Relaxed structures from a DFT study of AlI2 adsorbed on Al-terminated θ-CuAl2(001)

They can include metastable forms and reference structures, such as a clean host or a free molecule. Learned potentials proposed many of the starting structures, and made any amorphous part.

A slab (Al65Cu24I2), relaxed in rev-vdW-DF2 with the first 48 atoms held:
91
Lattice="12.0884 0 0 0 12.0884 0 0 0 25" pbc="T T F"
Al 3.979 0.957 6
Al 10.023 0.957 6
Al 0.957 2.065 6
Al 7.001 2.065 6
Al 5.088 3.979 6
Al 11.132 3.979 6
Al 2.065 5.088 6
Al 8.11 5.088 6
Al 3.979 7.001 6
Al 10.023 7.001 6
Al 0.957 8.11 6
Al 7.001 8.11 6
Al 5.088 10.023 6
Al 11.132 10.023 6
Al 2.065 11.132 6
Al 8.11 11.132 6
Cu 0 0 7.218
Cu 6.044 0 7.218
Cu 3.022 3.022 7.218
Cu 9.066 3.022 7.218
Cu 0 6.044 7.218
Cu 6.044 6.044 7.218
Cu 3.022 9.066 7.218
Cu 9.066 9.066 7.218
Al 2.065 0.957 8.435
Al 8.11 0.957 8.435
Al 5.088 2.065 8.435
Al 11.132 2.065 8.435
Al 0.957 3.979 8.435
Al 7.001 3.979 8.435
Al 3.979 5.088 8.435
Al 10.023 5.088 8.435
Al 2.065 7.001 8.435
Al 8.11 7.001 8.435
Al 5.088 8.11 8.435
Al 11.132 8.11 8.435
Al 0.957 10.023 8.435
Al 7.001 10.023 8.435
Al 3.979 11.132 8.435
Al 10.023 11.132 8.435
Cu 0 0 9.653
Cu 6.044 0 9.653
Cu 3.022 3.022 9.653
Cu 9.066 3.022 9.653
Cu 0 6.044 9.653
Cu 6.044 6.044 9.653
Cu 3.022 9.066 9.653
Cu 9.066 9.066 9.653
Al 10.007 0.945 10.82
Al 4.019 0.997 10.828
Al 0.948 2.085 10.8
Al 11.141 3.959 10.8
Al 8.069 5.047 10.828
Al 2.082 5.099 10.819
Al 3.967 6.984 10.819
Al 9.985 6.963 10.802
Al 0.947 8.119 10.824
Al 6.981 8.118 10.8
Al 5.107 10.014 10.8
Al 11.142 10.013 10.823
Al 8.122 11.148 10.82
Al 2.104 11.17 10.802
Al 6.984 2.082 10.904
Al 5.105 3.962 10.903
Cu 6.073 0.009 12.134
Cu 9.057 2.993 12.134
Cu 3.032 3.05 12.134
Cu 6.016 6.035 12.134
Cu 12.082 6.046 12.116
Cu 3.02 9.072 12.116
Cu 9.069 9.06 12.116
Cu 0.006 12.086 12.116
Al 2.047 0.934 13.091
Al 11.162 2.08 13.117
Al 0.926 3.962 13.116
Al 10.042 5.11 13.092
Al 2.123 6.944 13.077
Al 8.132 7.02 13.092
Al 5.103 8.14 13.117
Al 11.164 8.142 13.093
Al 0.924 9.99 13.093
Al 6.985 9.992 13.117
Al 3.957 11.112 13.092
Al 9.967 11.188 13.076
Al 8.126 0.94 13.293
Al 3.964 5.102 13.292
Al 4.697 1.674 13.404
Al 7.392 4.369 13.404
Al 6.046 3.02 15.083
I 7.748 1.32 16.21
I 4.346 4.722 16.211

A slab (Al65Cu24I2), relaxed in rev-vdW-DF2 with the first 48 atoms held:
91
Lattice="12.0884 0 0 0 12.0884 0 0 0 25" pbc="T T F"
Al 3.979 0.957 6
Al 10.023 0.957 6
Al 0.957 2.065 6
Al 7.001 2.065 6
Al 5.088 3.979 6
Al 11.132 3.979 6
Al 2.065 5.088 6
Al 8.11 5.088 6
Al 3.979 7.001 6
Al 10.023 7.001 6
Al 0.957 8.11 6
Al 7.001 8.11 6
Al 5.088 10.023 6
Al 11.132 10.023 6
Al 2.065 11.132 6
Al 8.11 11.132 6
Cu 0 0 7.218
Cu 6.044 0 7.218
Cu 3.022 3.022 7.218
Cu 9.066 3.022 7.218
Cu 0 6.044 7.218
Cu 6.044 6.044 7.218
Cu 3.022 9.066 7.218
Cu 9.066 9.066 7.218
Al 2.065 0.957 8.435
Al 8.11 0.957 8.435
Al 5.088 2.065 8.435
Al 11.132 2.065 8.435
Al 0.957 3.979 8.435
Al 7.001 3.979 8.435
Al 3.979 5.088 8.435
Al 10.023 5.088 8.435
Al 2.065 7.001 8.435
Al 8.11 7.001 8.435
Al 5.088 8.11 8.435
Al 11.132 8.11 8.435
Al 0.957 10.023 8.435
Al 7.001 10.023 8.435
Al 3.979 11.132 8.435
Al 10.023 11.132 8.435
Cu 0 0 9.653
Cu 6.044 0 9.653
Cu 3.022 3.022 9.653
Cu 9.066 3.022 9.653
Cu 0 6.044 9.653
Cu 6.044 6.044 9.653
Cu 3.022 9.066 9.653
Cu 9.066 9.066 9.653
Al 3.968 0.935 10.802
Al 10.008 0.943 10.82
Al 0.945 2.075 10.815
Al 6.985 2.084 10.79
Al 11.148 3.974 10.804
Al 2.105 5.135 10.767
Al 8.116 5.094 10.825
Al 10.006 6.979 10.78
Al 0.933 8.119 10.807
Al 5.097 9.998 10.798
Al 11.127 10.012 10.818
Al 2.064 11.144 10.827
Al 8.106 11.136 10.814
Al 5.103 3.987 10.851
Al 4.02 7.037 10.893
Al 6.971 8.085 10.898
Cu 6.042 0.002 12.097
Cu 12.074 0.004 12.133
Cu 3.028 2.985 12.102
Cu 9.092 3.019 12.116
Cu 0.02 6.051 12.096
Cu 2.95 9.096 12.108
Cu 9.037 9.072 12.123
Cu 6.059 6.034 12.257
Al 2.109 0.897 13.096
Al 8.103 0.961 13.11
Al 5.126 2.069 13.088
Al 11.209 2.133 13.085
Al 7.018 3.884 13.131
Al 0.978 3.991 13.097
Al 10.041 5.105 13.069
Al 2.1 6.976 13.082
Al 11.097 8.081 13.117
Al 0.833 9.966 13.092
Al 6.913 9.987 13.067
Al 3.98 11.146 13.115
Al 9.956 11.184 13.1
Al 3.826 5.017 13.162
Al 8.264 6.991 13.206
Al 4.867 8.302 13.34
Al 5.775 6.385 14.728
I 4.511 4.556 16.134
I 7.878 7.198 16.122

A slab (Al65Cu24I2), relaxed in rev-vdW-DF2 with the first 48 atoms held:
91
Lattice="12.0884 0 0 0 12.0884 0 0 0 25" pbc="T T F"
Al 3.979 0.957 6
Al 10.023 0.957 6
Al 0.957 2.065 6
Al 7.001 2.065 6
Al 5.088 3.979 6
Al 11.132 3.979 6
Al 2.065 5.088 6
Al 8.11 5.088 6
Al 3.979 7.001 6
Al 10.023 7.001 6
Al 0.957 8.11 6
Al 7.001 8.11 6
Al 5.088 10.023 6
Al 11.132 10.023 6
Al 2.065 11.132 6
Al 8.11 11.132 6
Cu 0 0 7.218
Cu 6.044 0 7.218
Cu 3.022 3.022 7.218
Cu 9.066 3.022 7.218
Cu 0 6.044 7.218
Cu 6.044 6.044 7.218
Cu 3.022 9.066 7.218
Cu 9.066 9.066 7.218
Al 2.065 0.957 8.435
Al 8.11 0.957 8.435
Al 5.088 2.065 8.435
Al 11.132 2.065 8.435
Al 0.957 3.979 8.435
Al 7.001 3.979 8.435
Al 3.979 5.088 8.435
Al 10.023 5.088 8.435
Al 2.065 7.001 8.435
Al 8.11 7.001 8.435
Al 5.088 8.11 8.435
Al 11.132 8.11 8.435
Al 0.957 10.023 8.435
Al 7.001 10.023 8.435
Al 3.979 11.132 8.435
Al 10.023 11.132 8.435
Cu 0 0 9.653
Cu 6.044 0 9.653
Cu 3.022 3.022 9.653
Cu 9.066 3.022 9.653
Cu 0 6.044 9.653
Cu 6.044 6.044 9.653
Cu 3.022 9.066 9.653
Cu 9.066 9.066 9.653
Al 3.962 0.938 10.79
Al 10.011 0.947 10.815
Al 0.946 2.087 10.802
Al 6.986 2.079 10.82
Al 5.084 3.974 10.814
Al 11.131 3.967 10.827
Al 2.075 5.112 10.798
Al 8.104 5.098 10.818
Al 9.999 6.991 10.807
Al 6.984 8.131 10.781
Al 5.093 10.017 10.826
Al 11.171 9.976 10.768
Al 8.126 11.136 10.804
Al 3.949 7.025 10.898
Al 0.998 8.074 10.893
Al 2.081 11.122 10.853
Cu 0.006 0.036 12.102
Cu 6.07 0.004 12.116
Cu 3.021 3.02 12.097
Cu 9.053 3.017 12.133
Cu 6.014 6.037 12.122
Cu 12.016 6.015 12.108
Cu 9.085 9.059 12.095
Cu 3.037 9.076 12.257
Al 8.187 0.889 13.084
Al 2.105 0.953 13.088
Al 5.082 2.063 13.109
Al 11.178 2.126 13.094
Al 6.936 3.928 13.1
Al 0.96 3.966 13.116
Al 3.89 5.125 13.067
Al 9.901 5.142 13.093
Al 8.076 7.026 13.116
Al 11.165 8.135 13.081
Al 7.018 10.007 13.07
Al 10.044 11.118 13.097
Al 3.998 11.226 13.134
Al 5.243 8.118 13.207
Al 0.803 10.093 13.168
Al 1.845 6.81 13.337
Al 2.757 8.719 14.731
I 4.862 7.908 16.122
I 1.479 10.542 16.134

A slab (Al65Cu24I2), relaxed in rev-vdW-DF2 with the first 48 atoms held:
91
Lattice="12.0884 0 0 0 12.0884 0 0 0 25" pbc="T T F"
Al 3.979 0.957 6
Al 10.023 0.957 6
Al 0.957 2.065 6
Al 7.001 2.065 6
Al 5.088 3.979 6
Al 11.132 3.979 6
Al 2.065 5.088 6
Al 8.11 5.088 6
Al 3.979 7.001 6
Al 10.023 7.001 6
Al 0.957 8.11 6
Al 7.001 8.11 6
Al 5.088 10.023 6
Al 11.132 10.023 6
Al 2.065 11.132 6
Al 8.11 11.132 6
Cu 0 0 7.218
Cu 6.044 0 7.218
Cu 3.022 3.022 7.218
Cu 9.066 3.022 7.218
Cu 0 6.044 7.218
Cu 6.044 6.044 7.218
Cu 3.022 9.066 7.218
Cu 9.066 9.066 7.218
Al 2.065 0.957 8.435
Al 8.11 0.957 8.435
Al 5.088 2.065 8.435
Al 11.132 2.065 8.435
Al 0.957 3.979 8.435
Al 7.001 3.979 8.435
Al 3.979 5.088 8.435
Al 10.023 5.088 8.435
Al 2.065 7.001 8.435
Al 8.11 7.001 8.435
Al 5.088 8.11 8.435
Al 11.132 8.11 8.435
Al 0.957 10.023 8.435
Al 7.001 10.023 8.435
Al 3.979 11.132 8.435
Al 10.023 11.132 8.435
Cu 0 0 9.653
Cu 6.044 0 9.653
Cu 3.022 3.022 9.653
Cu 9.066 3.022 9.653
Cu 0 6.044 9.653
Cu 6.044 6.044 9.653
Cu 3.022 9.066 9.653
Cu 9.066 9.066 9.653
Al 3.98 0.938 10.822
Al 10.017 0.947 10.805
Al 0.959 2.066 10.825
Al 6.988 2.072 10.816
Al 5.097 3.963 10.816
Al 11.149 3.965 10.819
Al 2.077 5.1 10.809
Al 8.123 5.104 10.815
Al 3.965 6.991 10.811
Al 10.016 7 10.822
Al 0.961 8.121 10.819
Al 6.981 8.148 10.786
Al 11.156 10.012 10.812
Al 2.096 11.141 10.82
Al 8.122 11.145 10.813
Al 5.074 10.051 10.884
Cu 3.025 3.026 12.121
Cu 9.071 3.036 12.122
Cu 6.049 6.03 12.114
Cu 0.007 6.05 12.129
Cu 3.045 9.076 12.115
Cu 9.073 9.081 12.127
Cu 0.021 12.086 12.121
Cu 6.058 12.068 12.141
Al 5.227 8.163 13.009
Al 2.141 0.902 13.073
Al 8.157 0.95 13.095
Al 5.101 2.066 13.121
Al 11.159 2.087 13.106
Al 0.927 3.948 13.103
Al 6.954 3.925 13.092
Al 3.934 5.131 13.094
Al 9.983 5.143 13.093
Al 2.097 7.002 13.135
Al 8.124 6.996 13.103
Al 11.183 8.157 13.101
Al 0.969 9.998 13.117
Al 10.022 11.183 13.085
Al 7.139 10.11 13.273
Al 4.012 11.141 13.34
Al 4.98 9.695 15.225
I 7.427 10.421 16.115
I 3.888 7.91 16.7

A slab (Al65Cu24I2), relaxed in rev-vdW-DF2 with the first 48 atoms held:
91
Lattice="12.0884 0 0 0 12.0884 0 0 0 25" pbc="T T F"
Al 3.979 0.957 6
Al 10.023 0.957 6
Al 0.957 2.065 6
Al 7.001 2.065 6
Al 5.088 3.979 6
Al 11.132 3.979 6
Al 2.065 5.088 6
Al 8.11 5.088 6
Al 3.979 7.001 6
Al 10.023 7.001 6
Al 0.957 8.11 6
Al 7.001 8.11 6
Al 5.088 10.023 6
Al 11.132 10.023 6
Al 2.065 11.132 6
Al 8.11 11.132 6
Cu 0 0 7.218
Cu 6.044 0 7.218
Cu 3.022 3.022 7.218
Cu 9.066 3.022 7.218
Cu 0 6.044 7.218
Cu 6.044 6.044 7.218
Cu 3.022 9.066 7.218
Cu 9.066 9.066 7.218
Al 2.065 0.957 8.435
Al 8.11 0.957 8.435
Al 5.088 2.065 8.435
Al 11.132 2.065 8.435
Al 0.957 3.979 8.435
Al 7.001 3.979 8.435
Al 3.979 5.088 8.435
Al 10.023 5.088 8.435
Al 2.065 7.001 8.435
Al 8.11 7.001 8.435
Al 5.088 8.11 8.435
Al 11.132 8.11 8.435
Al 0.957 10.023 8.435
Al 7.001 10.023 8.435
Al 3.979 11.132 8.435
Al 10.023 11.132 8.435
Cu 0 0 9.653
Cu 6.044 0 9.653
Cu 3.022 3.022 9.653
Cu 9.066 3.022 9.653
Cu 0 6.044 9.653
Cu 6.044 6.044 9.653
Cu 3.022 9.066 9.653
Cu 9.066 9.066 9.653
Al 3.966 0.944 10.814
Al 10.006 0.944 10.815
Al 0.95 2.079 10.817
Al 6.962 2.086 10.785
Al 11.147 3.969 10.816
Al 2.084 5.086 10.822
Al 8.119 5.101 10.811
Al 3.969 6.97 10.82
Al 10.01 6.989 10.809
Al 0.956 8.108 10.825
Al 6.989 8.105 10.819
Al 5.099 9.999 10.812
Al 11.145 10.005 10.82
Al 2.075 11.138 10.804
Al 8.111 11.139 10.822
Al 5.058 3.993 10.883
Cu 3.042 3.008 12.142
Cu 9.078 3.017 12.114
Cu 6.035 6.021 12.116
Cu 12.085 6.041 12.121
Cu 3.024 9.045 12.121
Cu 9.06 9.06 12.129
Cu 6.029 12.082 12.127
Cu 12.074 12.084 12.123
Al 6.944 3.838 13.007
Al 2.073 0.907 13.094
Al 8.113 0.943 13.103
Al 11.184 2.113 13.091
Al 0.956 3.965 13.121
Al 9.981 5.13 13.094
Al 2.123 6.923 13.072
Al 8.111 6.968 13.132
Al 5.113 8.098 13.116
Al 11.162 8.14 13.102
Al 0.936 9.997 13.106
Al 6.953 9.974 13.101
Al 3.929 11.131 13.086
Al 9.966 11.173 13.093
Al 5.001 1.927 13.275
Al 3.973 5.053 13.342
Al 5.423 4.09 15.23
I 4.694 1.646 16.122
I 7.232 5.162 16.69
